Relaxed structures: Y4AlCl5

Films of Y4AlCl5 with (010) faces were cut to different thicknesses. Each has the bulk's composition, and bare surfaces. Indices refer to the conventional cell of the ordered crystal (C2/m). The in-plane lattice was held at the bulk's, and all atoms relaxed.

Y4AlCl5 (C2/m), relaxed in PBEsol:
{"group": "C2/m", "cell": {"a": 17.398, "b": 3.733, "c": 8.298, "beta": 102.11}, "sites": [["Al", "2a", 0, 0, 0], ["Cl", "2c", 0, 0, 0.5], ["Cl", "4i", 0.1671, 0.5, 0.3233], ["Cl", "4i", 0.1745, 0.5, 0.8453], ["Y", "4i", 0.0013, 0.5, 0.2482], ["Y", "4i", 0.1603, 0, 0.0843]]}

Y4AlCl5 (C2/m), relaxed in r2SCAN+D3(BJ)-ATM:
{"group": "C2/m", "cell": {"a": 17.654, "b": 3.817, "c": 8.252, "beta": 104.56}, "sites": [["Al", "2a", 0, 0, 0], ["Cl", "2c", 0, 0, 0.5], ["Cl", "4i", 0.1731, 0.5, 0.3333], ["Cl", "4i", 0.1739, 0.5, 0.8517], ["Y", "4i", 0.0038, 0.5, 0.247], ["Y", "4i", 0.1593, 0, 0.092]]}

The (010) surface of Y4AlCl5 (C2/m), 3.7 Å film, relaxed in r2SCAN:
20
Lattice="8.3112 -0.1051 0 -3.8511 17.3949 0 0 0 14.8651" pbc="T T F"
Cl 2.23 8.645 5.308
Al -1.926 8.697 6.208
Cl 2.999 1.706 6.529
Cl 1.461 15.583 6.529
Cl 6.352 3.19 6.583
Cl -1.892 14.1 6.583
Y 0.6 7.958 7.273
Y 3.86 9.332 7.273
Y 5.843 6.113 7.375
Y -1.382 11.177 7.375
Y 0.543 2.479 7.49
Y 3.917 14.811 7.49
Y 5.786 0.635 7.592
Y -1.326 16.655 7.592
Cl 0.033 5.403 8.282
Cl 3.387 6.886 8.336
Cl 1.073 10.404 8.336
Cl 4.427 11.887 8.282
Al 0 0 8.657
Cl 4.156 -0.053 9.557

The (010) surface of Y4AlCl5 (C2/m), 3.7 Å film, relaxed in PBEsol:
20
Lattice="8.2982 -0.005 0 -3.6404 17.0116 0 0 0 14.8651" pbc="T T F"
Cl 2.329 8.503 5.266
Al -1.82 8.506 6.198
Cl 3.019 1.707 6.611
Cl 1.638 15.3 6.611
Cl 6.323 3.24 6.658
Cl -1.665 13.766 6.658
Y 0.75 7.784 7.232
Y 3.907 9.223 7.232
Y 0.535 2.435 7.424
Y 5.943 6.066 7.441
Y -1.285 10.941 7.441
Y 4.123 14.571 7.424
Y 5.728 0.717 7.633
Y -1.07 16.289 7.633
Cl 0.155 5.26 8.207
Cl 4.503 11.746 8.207
Cl 3.459 6.794 8.254
Cl 1.199 10.213 8.254
Al 0 0 8.667
Cl 4.149 -0.002 9.599

The (010) surface of Y4AlCl5 (C2/m), 3.7 Å film, relaxed in r2SCAN+D3(BJ)-ATM:
20
Lattice="8.2476 -0.1992 0 -4.0211 17.1886 0 0 0 14.8651" pbc="T T F"
Cl 2.113 8.495 5.338
Al -2.011 8.594 6.216
Cl 2.973 1.718 6.528
Cl 6.32 3.078 6.477
Cl -2.094 13.912 6.477
Cl 1.254 15.271 6.528
Y 0.491 7.845 7.314
Y 3.736 9.144 7.314
Y 5.695 5.898 7.356
Y -1.469 11.092 7.356
Y 0.542 2.498 7.509
Y 3.685 14.492 7.509
Y 5.746 0.55 7.551
Y -1.52 16.439 7.551
Cl 3.264 6.677 8.337
Cl 0.962 10.312 8.337
Cl -0.083 5.317 8.388
Cl 4.31 11.672 8.388
Al 0 0 8.65
Cl 4.124 -0.1 9.527

The (010) surface of Y4AlCl5 (C2/m), 5.6 Å film, relaxed in r2SCAN:
30
Lattice="8.3112 -0.1051 0 -3.8511 17.3949 0 0 0 16.7302" pbc="T T F"
Cl 2.053 2.465 6.28
Cl 6.607 2.895 6.316
Al -1.926 8.697 6.327
Cl -2.147 14.395 6.316
Cl 2.407 14.824 6.28
Y 6.202 0.069 6.609
Cl 2.23 8.645 6.61
Y -1.742 17.22 6.609
Y 6.422 5.688 6.815
Y -1.962 11.602 6.815
Cl 4.156 -0.053 8.365
Al 0 0 8.365
Y 0.288 2.759 8.365
Cl 0.441 5.614 8.365
Cl 4.189 5.696 8.365
Y 4.241 8.509 8.365
Y 0.219 8.781 8.365
Cl 0.271 11.594 8.365
Cl 4.019 11.676 8.365
Y 4.172 14.53 8.365
Y 6.422 5.688 9.915
Y -1.962 11.602 9.915
Y 6.202 0.069 10.121
Cl 2.23 8.645 10.12
Y -1.742 17.22 10.121
Cl 6.607 2.895 10.414
Al -1.926 8.697 10.404
Cl -2.147 14.395 10.414
Cl 2.053 2.465 10.45
Cl 2.407 14.824 10.45

The (010) surface of Y4AlCl5 (C2/m), 5.6 Å film, relaxed in PBEsol:
30
Lattice="8.2982 -0.005 0 -3.6404 17.0116 0 0 0 16.7302" pbc="T T F"
Cl 1.969 2.489 6.295
Cl 6.516 2.861 6.338
Al -1.82 8.506 6.328
Cl -1.858 14.145 6.338
Cl 2.689 14.518 6.295
Y 6.193 0.103 6.628
Cl 2.329 8.503 6.64
Y -1.535 16.904 6.628
Y 6.58 5.614 6.823
Y -1.922 11.392 6.823
Al 0 0 8.365
Cl 4.149 -0.002 8.365
Y 0.18 2.767 8.365
Cl 0.552 5.58 8.365
Cl 4.384 5.624 8.365
Y 4.352 8.418 8.365
Y 0.306 8.589 8.365
Cl 0.274 11.382 8.365
Cl 4.106 11.427 8.365
Y 4.478 14.24 8.365
Y 6.58 5.614 9.908
Y -1.922 11.392 9.908
Y 6.193 0.103 10.102
Cl 2.329 8.503 10.09
Y -1.535 16.904 10.102
Cl 1.969 2.489 10.435
Cl 6.516 2.861 10.392
Al -1.82 8.506 10.402
Cl -1.858 14.145 10.392
Cl 2.689 14.518 10.435

The (010) surface of Y4AlCl5 (C2/m), 5.6 Å film, relaxed in r2SCAN+D3(BJ)-ATM:
30
Lattice="8.2476 -0.1992 0 -4.0211 17.1886 0 0 0 16.7302" pbc="T T F"
Cl 2.027 2.52 6.297
Cl 6.5 2.735 6.301
Al -2.011 8.594 6.305
Cl -2.273 14.254 6.301
Cl 2.2 14.47 6.297
Y 6.142 -0.079 6.588
Cl 2.113 8.495 6.602
Y -1.916 17.069 6.588
Y 6.26 5.499 6.815
Y -2.034 11.491 6.815
Cl 4.124 -0.1 8.365
Al 0 0 8.365
Y 0.235 2.768 8.365
Cl 4.033 5.517 8.365
Cl 0.351 5.605 8.365
Y 4.113 8.342 8.365
Y 0.114 8.647 8.365
Cl 3.876 11.385 8.365
Cl 0.194 11.472 8.365
Y 3.991 14.222 8.365
Y 6.26 5.499 9.915
Y -2.034 11.491 9.915
Y 6.142 -0.079 10.142
Cl 2.113 8.495 10.128
Y -1.916 17.069 10.142
Cl 2.027 2.52 10.433
Cl 6.5 2.735 10.429
Al -2.011 8.594 10.425
Cl -2.273 14.254 10.429
Cl 2.2 14.47 10.433

The (010) surface of Y4AlCl5 (C2/m), 7.5 Å film, relaxed in r2SCAN:
40
Lattice="8.3112 -0.1051 0 -3.8511 17.3949 0 0 0 18.5953" pbc="T T F"
Al -1.926 8.697 5.835
Cl 2.144 2.367 6.256
Cl 6.519 2.91 6.347
Cl -2.059 14.38 6.347
Cl 2.316 14.923 6.256
Cl 2.23 8.645 6.469
Y 6.331 5.832 6.644
Y -1.871 11.458 6.644
Y 6.307 0.128 6.843
Y -1.846 17.162 6.843
Y 4.407 8.564 7.979
Y 0.053 8.726 7.979
Y 0.289 2.686 8.213
Y 4.171 14.604 8.213
Cl 4.276 5.625 8.281
Cl 0.184 11.665 8.281
Cl -0.001 5.551 8.373
Cl 4.461 11.739 8.373
Cl 4.156 -0.053 8.537
Al 0 0 8.618
Al -1.926 8.697 9.977
Cl 2.23 8.645 10.058
Cl 6.387 3.041 10.222
Cl -1.926 14.249 10.222
Cl 2.11 2.967 10.314
Cl 2.351 14.323 10.314
Y 6.096 5.906 10.383
Y -1.636 11.384 10.383
Y 1.978 0.028 10.616
Y 2.482 17.261 10.616
Y 0.079 8.464 11.752
Y 4.381 8.826 11.752
Y 0.055 2.76 11.952
Y 4.405 14.53 11.952
Cl 4.156 -0.053 12.127
Cl -0.134 5.682 12.249
Cl 4.594 11.607 12.249
Cl 4.241 6.226 12.339
Cl 0.219 11.064 12.339
Al 0 0 12.76

The (010) surface of Y4AlCl5 (C2/m), 7.5 Å film, relaxed in PBEsol:
40
Lattice="8.2982 -0.005 0 -3.6404 17.0116 0 0 0 18.5953" pbc="T T F"
Al -1.82 8.506 5.979
Cl 2.329 8.503 6.326
Cl 1.929 2.469 6.441
Cl 2.729 14.537 6.441
Cl 6.416 2.83 6.466
Cl -1.758 14.176 6.466
Y 6.448 5.687 6.75
Y -1.79 11.319 6.75
Y 6.331 0.079 6.928
Y -1.673 16.928 6.928
Y 0.278 8.502 7.956
Y 4.38 8.505 7.956
Cl 0.315 5.574 8.259
Cl 4.325 5.68 8.255
Cl 0.333 11.326 8.255
Cl 4.343 11.433 8.259
Y 0.065 2.787 8.438
Y 4.592 14.219 8.438
Cl 4.149 -0.002 8.58
Al 0 0 8.792
Al -1.82 8.506 9.803
Cl 2.329 8.503 10.015
Y 6.413 5.714 10.157
Y -1.755 11.293 10.157
Cl 2.153 2.82 10.34
Cl 6.163 2.927 10.336
Cl -1.505 14.08 10.336
Cl 2.504 14.186 10.34
Y 6.2 -0.001 10.639
Y -1.542 17.008 10.639
Y 0.147 8.422 11.667
Y 4.511 8.585 11.667
Y 0.03 2.813 11.846
Y 4.628 14.193 11.846
Cl 0.062 5.671 12.129
Cl 4.596 11.336 12.129
Cl 4.549 6.032 12.154
Cl 0.109 10.975 12.154
Cl 4.149 -0.002 12.269
Al 0 0 12.616

The (010) surface of Y4AlCl5 (C2/m), 7.5 Å film, relaxed in r2SCAN+D3(BJ)-ATM:
40
Lattice="8.2476 -0.1992 0 -4.0211 17.1886 0 0 0 18.5953" pbc="T T F"
Al -2.011 8.594 5.864
Cl 2.142 2.405 6.248
Cl 2.084 14.585 6.248
Cl 6.424 2.78 6.347
Cl -2.198 14.21 6.347
Cl 2.113 8.495 6.482
Y 6.195 5.644 6.681
Y -1.969 11.346 6.681
Y 6.234 0 6.802
Y -2.007 16.99 6.802
Y 4.267 8.374 8.017
Y -0.04 8.615 8.017
Y 0.281 2.684 8.193
Y 3.945 14.305 8.193
Cl 4.132 5.442 8.304
Cl 0.095 11.548 8.304
Cl -0.042 5.521 8.399
Cl 4.269 11.468 8.399
Cl 4.124 -0.1 8.538
Al 0 0 8.573
Al -2.011 8.594 10.022
Cl 2.113 8.495 10.057
Cl 6.279 2.874 10.196
Cl -2.053 14.115 10.196
Cl 2.105 2.954 10.291
Cl 2.121 14.036 10.291
Y 5.956 5.711 10.402
Y -1.729 11.279 10.402
Y 1.97 0.021 10.578
Y 2.256 16.969 10.578
Y 0.003 8.395 11.793
Y 4.223 8.594 11.793
Y 0.042 2.752 11.914
Y 4.185 14.238 11.914
Cl 4.124 -0.1 12.114
Cl -0.187 5.616 12.248
Cl 4.414 11.374 12.248
Cl 4.095 5.99 12.347
Cl 0.132 10.999 12.347
Al 0 0 12.731
